Relaxed structures: amorphous Fe69B26Hf5

A learned potential made each cell by melting and quenching, and DFT then relaxed it at 0 K.

A cell of the glass, with its volume free (26 B, 69 Fe and 5 Hf atoms), relaxed in r2SCAN:
100
Lattice="10.1859 0 0 0 10.1859 0 0 0 10.1859" pbc="T T T"
Fe 4.096 0.503 0.044
Fe 5.56 2.796 0.094
Hf 2.33 2.809 0.252
Fe 8.668 0.001 0.419
Fe 4.54 7.589 0.493
Fe 8.05 2.521 0.697
Fe 1.738 7.499 0.687
B 2.958 9.111 0.726
B 3.153 6.195 0.854
Fe 4.179 4.603 1.003
Fe 9.939 6.419 1.087
Fe 7.889 7.726 1.104
Fe 9.999 3.801 1.202
Fe 7.968 5.146 1.336
Fe 6.419 0.636 1.519
Fe 0.052 1.354 1.55
B 6.096 4.427 1.583
Fe 1.717 5.103 1.77
B 6.192 8.579 1.879
Fe 0.182 8.92 1.997
Fe 2.164 0.449 2.086
Fe 4.16 2.009 2.144
Fe 5.804 6.432 2.095
Fe 4.361 9.504 2.192
B 8.282 1.306 2.308
B 2.398 8.518 2.297
Fe 6.649 2.811 2.605
B 3.049 3.782 2.601
Fe 3.413 6.74 2.818
B 9.04 7.293 2.842
Fe 8.256 9.481 2.849
Fe 1.292 2.814 3.099
Fe 9.007 3.062 3.216
Fe 4.791 4.462 3.323
Fe 9.926 5.258 3.273
Fe 1.089 7.13 3.362
B 6.242 9.556 3.357
B 3.478 0.492 3.736
Fe 7.004 7.676 3.778
Fe 10.108 0.7 3.936
Fe 5.318 0.953 4.029
B 5.071 6.334 4.105
Hf 7.311 5.143 4.156
B 1.96 1.015 4.344
Fe 7.586 1.396 4.317
Fe 4.596 8.467 4.288
Fe 2.117 9.071 4.251
Fe 2.06 4.718 4.386
Fe 3.582 2.661 4.474
B 5.894 2.974 4.482
Fe 9.479 8.354 4.767
B 0.564 6.17 5.107
B 9.328 2.446 5.184
Fe 3.234 6.447 5.399
Fe 9.564 4.487 5.518
Fe 1.283 2.495 5.642
Fe 5.138 4.557 5.722
B 7.696 7.307 5.752
Hf 6.64 9.569 5.84
Fe 3.519 0.454 5.906
Fe 5.773 6.911 5.867
Fe 9.015 0.722 6.135
Fe 7.509 3.126 6.101
Fe 5.452 1.953 6.261
Fe 1.362 7.801 6.28
Fe 1.143 10.173 6.305
B 3.328 2.346 6.466
Fe 9.37 6.773 6.611
Fe 3.943 8.398 6.717
Fe 1.185 5.242 6.93
Fe 7.335 5.474 7.042
Fe 9.719 2.979 7.346
Fe 3.273 4.127 7.265
B 2.65 6.662 7.487
B 9.309 5.06 7.663
Fe 9.3 8.954 7.686
B 10.01 0.896 7.852
Fe 1.844 1.706 7.87
Fe 5.896 3.754 7.937
Fe 4.659 6.162 7.854
Fe 6.918 7.856 7.856
Fe 5.123 9.99 8.042
B 3.023 10.153 7.956
B 1.426 3.618 8.235
Fe 4.19 1.98 8.323
Hf 7.425 1.217 8.448
Fe 0.772 7.172 8.658
B 5.105 7.972 8.699
Fe 3.051 8.231 8.865
Fe 8.086 3.991 8.994
B 4.306 4.18 9.149
Fe 8.576 6.534 9.131
Fe 2.613 5.476 9.242
Fe 0.295 4.798 9.374
B 8.071 8.617 9.357
Fe 10.014 2.182 9.497
Hf 1.13 9.966 9.559
Fe 6.189 5.63 9.772
Fe 6.229 9.176 9.97
B 9.661 8.231 10.062

A cell of the glass, with its volume free (26 B, 69 Fe and 5 Hf atoms), relaxed in r2SCAN:
100
Lattice="10.1635 0 0 0 10.1635 0 0 0 10.1635" pbc="T T T"
Fe 9.937 8.81 0.002
Fe 6.311 6.463 0.084
Fe 3.759 8.922 0.112
Fe 5.703 2.264 0.168
Fe 2.296 2.678 0.167
Fe 9.972 2.746 0.337
B 10.082 6.749 0.447
Fe 7.445 0.198 0.577
B 5.076 0.344 0.591
Fe 1.329 0.316 0.651
B 6.275 4.343 0.933
Fe 4.169 3.825 1.196
Fe 3.966 6.424 1.216
Fe 5.877 8.642 1.225
Fe 7.824 2.601 1.405
Hf 8.524 5.228 1.49
Fe 8.186 7.964 1.591
Fe 3.43 1.003 1.664
Fe 2.082 8.354 1.703
B 1.067 2.078 1.817
Hf 1.529 4.968 1.761
Fe 9.365 0.753 1.961
B 0.384 9.326 2.275
Fe 5.86 0.867 2.46
Fe 6.06 6.033 2.572
Fe 0.13 7.211 2.608
B 7.559 9.907 2.626
Fe 6.133 3.473 2.812
Fe 4.131 8.696 2.833
Fe 9.976 3.245 3.002
B 4.423 2.439 3.081
Fe 2.462 2.764 3.118
Fe 3.922 4.818 3.443
B 9.854 5.261 3.545
Fe 6.508 8.257 3.552
B 8.249 4.388 3.682
Fe 2.435 6.799 3.719
Fe 9.085 9.141 3.727
Fe 0.817 1.076 3.779
Fe 8.127 6.545 3.982
Fe 3.456 0.651 4.087
Fe 1.408 8.968 4.155
Hf 8.11 2.052 4.339
B 7.031 10.045 4.373
Fe 5.54 1.406 4.639
Fe 4.59 6.818 4.566
Fe 1.572 4.332 4.684
B 3.339 8.727 4.684
Fe 6.562 4.712 4.842
B 2.362 2.117 5.202
Fe 4.121 3.316 5.268
Hf 0.2 6.937 5.372
Fe 9.274 4.466 5.474
B 6.374 7.061 5.523
Fe 5.249 9.124 5.458
Fe 9.46 0.223 5.714
Fe 7.826 8.577 5.747
Fe 0.379 2.387 5.826
B 6.089 2.796 5.918
Fe 2.185 0.104 6.082
Fe 3.138 5.489 6.251
Fe 2.676 7.85 6.365
Fe 7.978 6.156 6.534
Fe 6.927 0.688 6.598
B 4.766 7.29 6.575
Fe 4.225 1.212 6.691
B 8.75 1.714 6.886
Fe 7.59 3.59 6.911
Fe 5.541 5.386 6.853
Fe 0.385 8.904 7.009
Fe 2.433 2.921 7.237
Fe 0.964 4.877 7.183
B 8.819 7.809 7.331
B 4.136 4.069 7.555
Fe 6.558 7.746 7.709
Fe 4.284 9.115 7.663
Fe 9.641 3.238 7.915
B 2.191 6.544 7.934
Fe 5.685 2.529 7.969
B 8.835 5.073 8.036
Hf 0.669 0.997 8.291
B 7.02 5.489 8.264
Fe 0.269 6.943 8.296
Fe 8.41 9.604 8.284
Fe 4.105 6.83 8.539
Fe 2.05 8.873 8.708
Fe 5.979 0.002 8.913
Fe 7.948 1.764 8.856
B 1.172 3.421 8.875
B 3.962 3.066 9.098
Fe 2.755 4.816 9.132
Fe 3.579 0.968 9.163
Fe 5.287 4.659 9.244
Fe 8.384 6.819 9.24
B 5.416 8.186 9.384
Fe 7.669 4.01 9.512
Fe 0.061 4.963 9.58
B 7.188 8.472 9.741
Fe 1.935 6.913 10.038
B 9.279 0.717 10.066

A cell of the glass, with its volume free (26 B, 69 Fe and 5 Hf atoms), relaxed in r2SCAN:
100
Lattice="10.1534 0 0 0 10.1534 0 0 0 10.1534" pbc="T T T"
Fe 0.517 3.958 0.062
Fe 4.394 10.027 0.056
Fe 2.789 1.983 0.244
B 6.349 9.225 0.219
Fe 5.178 3.854 0.264
Fe 9.115 1.965 0.623
Fe 8.678 6.026 0.719
Fe 0.874 6.243 0.884
B 1.38 8.301 0.909
Fe 6.26 5.779 1.013
Fe 0.32 10.084 0.951
B 9.375 8.096 1.168
Fe 3.95 5.726 1.438
B 3.43 3.601 1.487
Fe 7.235 7.882 1.611
Fe 4.858 1.896 1.747
B 7.514 1.386 1.934
Fe 4.851 8.052 1.941
Fe 0.931 2.216 1.974
Fe 7.159 3.458 1.955
Fe 6.127 10.099 1.97
Hf 2.765 9.94 2.228
Fe 9.624 4.401 2.324
B 7.692 5.444 2.433
Fe 2.461 7.188 2.441
Fe 8.594 9.78 2.432
Fe 1.944 4.611 2.694
Fe 0.559 8.398 2.858
B 0.385 0.356 2.969
Fe 2.964 2.295 3.09
Fe 4.795 4.055 3.148
Fe 8.837 6.965 3.14
B 0.677 6.268 3.175
Fe 9.01 1.909 3.299
Fe 6.028 6.193 3.548
B 3.676 5.783 3.563
Fe 6.571 1.69 3.88
B 0.381 3.306 3.941
Fe 6.89 8.696 3.884
Fe 4.75 0.029 4.02
Fe 4.023 7.852 4.092
B 4.532 2.192 4.338
Fe 1.013 1.446 4.526
Hf 7.975 4.168 4.531
B 0.183 7.307 4.645
Fe 0.167 5.153 4.865
Fe 2.109 6.415 4.864
Hf 9.391 9.625 4.936
Fe 1.984 8.886 4.962
Hf 2.658 3.759 5.282
Fe 3.015 1.074 5.409
Fe 5.614 3.628 5.435
Fe 4.495 5.688 5.461
Fe 8.294 7.145 5.463
B 6.098 9.996 5.516
Fe 5.725 7.828 5.677
Fe 7.627 1.394 6.052
Fe 9.781 2.649 6.053
B 3.496 7.372 6.067
B 7.388 9.003 6.088
Fe 5.112 1.544 6.329
Fe 6.736 5.62 6.424
Fe 4.046 9.312 6.367
B 8.997 5.267 6.539
B 1.597 1.932 6.678
Fe 0.262 6.97 6.781
Fe 0.841 0.012 7.049
B 7.017 7.641 7.253
Fe 7.825 3.659 7.355
Fe 0.825 4.324 7.371
Fe 2.826 5.722 7.405
B 8.378 6.662 7.533
Fe 2.18 8.085 7.549
Fe 8.857 8.896 7.581
Fe 4.842 4.306 7.671
Fe 4.823 7.048 7.699
B 6.596 1.971 7.846
Fe 3.085 0.653 7.875
Fe 2.81 3.093 7.929
Hf 6.137 9.766 8.026
Fe 8.591 1.397 8.332
B 9.496 3.243 8.611
B 3.832 8.835 8.599
Fe 9.421 5.486 8.743
Fe 0.885 1.836 8.776
Fe 4.727 2.038 8.846
B 6.362 3.368 8.819
Fe 6.632 5.548 8.818
B 1.255 6.142 8.763
B 10.05 10.122 8.964
Fe 0.15 7.976 9.311
B 4.531 5.723 9.407
Fe 7.633 7.634 9.377
Fe 2.011 9.664 9.559
Fe 2.781 4.587 9.772
Fe 2.851 7.26 9.849
Fe 5.228 7.638 9.863
Fe 7.97 3.848 9.953
Fe 6.669 1.567 10.123
Fe 8.308 9.762 10.152

A cell of the glass, with its volume free (26 B, 69 Fe and 5 Hf atoms), relaxed in r2SCAN:
100
Lattice="10.1827 0 0 0 10.1827 0 0 0 10.1827" pbc="T T T"
B 3.583 0.716 0.008
Fe 0.374 3.904 0.083
Fe 5.537 0.01 0.18
B 8.515 4.608 0.17
Fe 1.771 7.248 0.249
Fe 3.639 8.695 0.264
Fe 9.91 8.829 0.4
Fe 2.402 2.372 0.526
Fe 7.755 7.849 0.843
Fe 2.616 4.704 1.202
Fe 5.493 7.324 1.265
B 3.472 6.747 1.367
B 0.078 7.175 1.437
Hf 0.143 1.199 1.487
Fe 7.403 1.508 1.461
Hf 4.916 2.279 1.5
Fe 5.176 4.965 1.485
Fe 8.806 3.346 1.748
Fe 7.476 5.57 1.942
Fe 3.041 0.339 1.991
B 1.043 3.456 1.951
Fe 10.167 5.258 2.172
Fe 1.094 9.009 2.299
Fe 8.277 9.639 2.364
Fe 5.729 9.454 2.496
Fe 1.702 6.822 2.787
B 7.088 7.699 2.81
Fe 3.626 8.356 2.838
Fe 2.586 2.594 2.994
Fe 9.178 7.463 3.11
Fe 3.838 5.828 3.156
B 6.77 0.959 3.345
Fe 6.846 3.331 3.282
B 8.64 4.366 3.515
B 5.776 5.163 3.579
Fe 4.797 1.155 3.798
Fe 8.677 1.473 3.795
Fe 0.163 3.072 3.809
Fe 1.896 4.684 4.012
Fe 4.559 3.547 4.133
Fe 5.457 7.35 4.059
Fe 1.852 0.748 4.244
B 2.139 8.834 4.19
Fe 10.008 9.65 4.262
Fe 7.496 6.033 4.403
Fe 9.83 5.435 4.769
Fe 0.735 7.499 4.859
Hf 7.316 9.131 4.92
B 3.345 2.016 5.002
B 4.677 5.589 4.959
B 1.737 2.7 5.095
Fe 3.135 7.098 5.238
B 8.956 7.26 5.273
Fe 6.725 1.752 5.358
Fe 8.42 3.545 5.523
Hf 4.211 9.701 5.563
Fe 6.141 4.391 5.768
B 1.526 5.79 5.796
Fe 10.166 1.452 5.906
Fe 3.29 4.393 6.023
Fe 1.726 9.41 6.222
Fe 0.704 3.866 6.492
Fe 4.713 2.292 6.568
Fe 9.478 8.822 6.562
B 1.597 7.41 6.684
Fe 2.373 1.591 6.828
Fe 7.78 6.67 6.895
Hf 5.234 6.812 6.95
Fe 10.058 6.279 7.115
B 9.098 2.655 7.34
B 7.166 8.752 7.289
Fe 8.542 0.615 7.53
B 0.522 0.173 7.639
Fe 6.161 0.327 7.734
Fe 6.944 2.749 7.675
B 6.854 4.889 7.719
Fe 2.372 5.844 7.699
Fe 4.886 4.38 8.039
Fe 3.171 8.042 7.987
Fe 3.912 0.004 8.232
Fe 8.808 4.444 8.267
B 0.702 4.715 8.4
Fe 0.813 8.261 8.424
Fe 0.576 2.118 8.573
Fe 2.625 3.649 8.607
Fe 8.55 8.149 8.697
B 2.658 1.559 8.858
Fe 4.667 2.153 8.996
Fe 5.915 8.308 9.051
B 9.798 0.215 9.19
Fe 7.049 6.074 9.48
B 6.602 1.652 9.59
Fe 8.616 2.344 9.578
B 1.754 5.364 9.617
Fe 3.993 6.077 9.578
Fe 1.684 10.093 9.696
Fe 9.803 6.234 9.757
Fe 6.55 3.788 9.966
B 4.262 3.976 10.022
Fe 7.89 10.133 9.967
